Relaxed structures: RbMg4Sb3

One point defect at a time was put into RbMg4Sb3: Rb vacancy; Sb vacancy (4-fold site); Rb interstitial. The perfect cell has 32 atoms. Its lattice was held, and the atoms relaxed.

A neutral Rb vacancy in RbMg4Sb3 (P4/mmm), 32-atom cell, relaxed in r2SCAN:
{"group": "I4/mmm", "cell": {"a": 9.429, "c": 22.564}, "sites": [["Mg", "16n", 0, 0.2475, 0.3285], ["Mg", "16n", 0, 0.2508, 0.1659], ["Rb", "2b", 0, 0, 0.5], ["Rb", "4c", 0, 0.5, 0], ["Sb", "4d", 0, 0.5, 0.25], ["Sb", "4e", 0, 0, 0.2461], ["Sb", "16m", 0.2459, 0.2459, 0.399]]}

A neutral Rb vacancy in RbMg4Sb3 (P4/mmm), 32-atom cell, relaxed in PBEsol:
{"group": "I4/mmm", "cell": {"a": 9.367, "c": 22.186}, "sites": [["Mg", "16n", 0, 0.2471, 0.3298], ["Mg", "16n", 0, 0.2511, 0.1645], ["Rb", "2b", 0, 0, 0.5], ["Rb", "4c", 0, 0.5, 0], ["Sb", "4d", 0, 0.5, 0.25], ["Sb", "4e", 0, 0, 0.2458], ["Sb", "16m", 0.2457, 0.2457, 0.4031]]}

A neutral Sb vacancy (4-fold site) in RbMg4Sb3 (P4/mmm), 32-atom cell, spin-polarized, relaxed in r2SCAN:
{"group": "I4mm", "cell": {"a": 9.429, "c": 22.564}, "sites": [["Mg", "8d", 0, 0.2384, 0.4167], ["Mg", "8d", 0, 0.249, 0.0829], ["Mg", "8d", 0, 0.2514, 0.5803], ["Mg", "8d", 0, 0.2517, 0.9202], ["Rb", "8c", 0.2409, 0.2409, 0.7483], ["Sb", "2a", 0, 0, 0.1536], ["Sb", "2a", 0, 0, 0.6481], ["Sb", "2a", 0, 0, 0.8525], ["Sb", "4b", 0, 0.5, 0.1502], ["Sb", "4b", 0, 0.5, 0.3505], ["Sb", "8c", 0.2496, 0.2496, 0.0007]]}

A neutral Sb vacancy (4-fold site) in RbMg4Sb3 (P4/mmm), 32-atom cell, spin-polarized, relaxed in PBEsol:
{"group": "I4mm", "cell": {"a": 9.367, "c": 22.186}, "sites": [["Mg", "8d", 0, 0.2393, 0.4157], ["Mg", "8d", 0, 0.2491, 0.0842], ["Mg", "8d", 0, 0.2515, 0.5816], ["Mg", "8d", 0, 0.2515, 0.9186], ["Rb", "8c", 0.2415, 0.2415, 0.748], ["Sb", "2a", 0, 0, 0.1571], ["Sb", "2a", 0, 0, 0.6516], ["Sb", "2a", 0, 0, 0.8485], ["Sb", "4b", 0, 0.5, 0.1539], ["Sb", "4b", 0, 0.5, 0.3467], ["Sb", "8c", 0.2495, 0.2495, 0.0005]]}

A neutral Rb interstitial in RbMg4Sb3 (P4/mmm), 32-atom cell, relaxed in r2SCAN:
{"group": "Imm2", "cell": {"a": 9.429, "b": 22.564, "c": 9.429}, "sites": [["Mg", "4d", 0, 0.1708, 0.2529], ["Mg", "4d", 0, 0.1708, 0.7471], ["Mg", "4d", 0, 0.328, 0.7526], ["Mg", "4d", 0, 0.328, 0.2474], ["Mg", "8e", 0.2492, 0.1684, 0], ["Mg", "8e", 0.2493, 0.3258, 0], ["Rb", "2a", 0, 0, 0.1606], ["Rb", "2a", 0, 0, 0.5001], ["Rb", "2a", 0, 0, 0.8396], ["Rb", "2b", 0, 0.5, 0.5], ["Rb", "2b", 0, 0.5, 0], ["Sb", "4d", 0, 0.2477, 0], ["Sb", "4d", 0, 0.2517, 0.5], ["Sb", "8e", 0.2464, 0.3963, 0.7554], ["Sb", "8e", 0.2464, 0.3963, 0.2446]]}

A neutral Rb interstitial in RbMg4Sb3 (P4/mmm), 32-atom cell, relaxed in PBEsol:
{"group": "Imm2", "cell": {"a": 9.367, "b": 22.186, "c": 9.367}, "sites": [["Mg", "4d", 0, 0.169, 0.746], ["Mg", "4d", 0, 0.169, 0.2541], ["Mg", "4d", 0, 0.3281, 0.2463], ["Mg", "4d", 0, 0.3282, 0.7537], ["Mg", "8e", 0.2487, 0.3259, 0], ["Mg", "8e", 0.2496, 0.1661, 0.0001], ["Rb", "2a", 0, 0, 0.1591], ["Rb", "2a", 0, 0, 0.4996], ["Rb", "2a", 0, 0, 0.84], ["Rb", "2b", 0, 0.5, 0.0001], ["Rb", "2b", 0, 0.5, 0.5], ["Sb", "4d", 0, 0.2464, 0], ["Sb", "4d", 0, 0.2521, 0.5001], ["Sb", "8e", 0.2447, 0.3995, 0.2427], ["Sb", "8e", 0.2447, 0.3995, 0.7573]]}
